Relaxed structures: Fm-3m Au(111) on I41md NbAs(001)

5 cells of Au(111) on 3 of NbAs(001), with [1-21] along [1-10]; the film is strained by +0.8% and −3.0% in the plane and +1.6% along its normal. The learned potential PET-MAD placed the film on the substrate, for up to three pairs of terminations. DFT then relaxed up to 6 Å on each side of the interface, with the rest of the substrate held and the rest of the film rigid, and the same atoms of each slab alone.

The strained slab of Fm-3m Au(111) alone (Au25), relaxed in r2SCAN+rVV10:
25
Lattice="3.4535 3.4535 0 -6.9071 3.4535 0 0 0 23.04" pbc="T T F"
Au -2.093 2.031 6.678
Au 0.67 2.722 6.677
Au -4.165 4.103 6.678
Au -1.402 4.794 6.678
Au -3.474 6.866 6.678
Au -3.682 2.517 9.125
Au -0.919 3.208 9.125
Au 1.843 3.898 9.125
Au -5.755 4.589 9.125
Au -2.991 5.28 9.124
Au -0.424 1.636 11.521
Au -5.26 3.017 11.521
Au -2.497 3.708 11.521
Au 0.266 4.398 11.521
Au -4.569 5.78 11.521
Au -2.033 2.096 13.934
Au 0.73 2.787 13.934
Au -6.868 3.478 13.934
Au -4.105 4.169 13.934
Au -1.342 4.859 13.934
Au -3.639 2.566 16.409
Au -0.876 3.256 16.409
Au 1.887 3.947 16.409
Au -5.711 4.638 16.409
Au -2.948 5.329 16.409
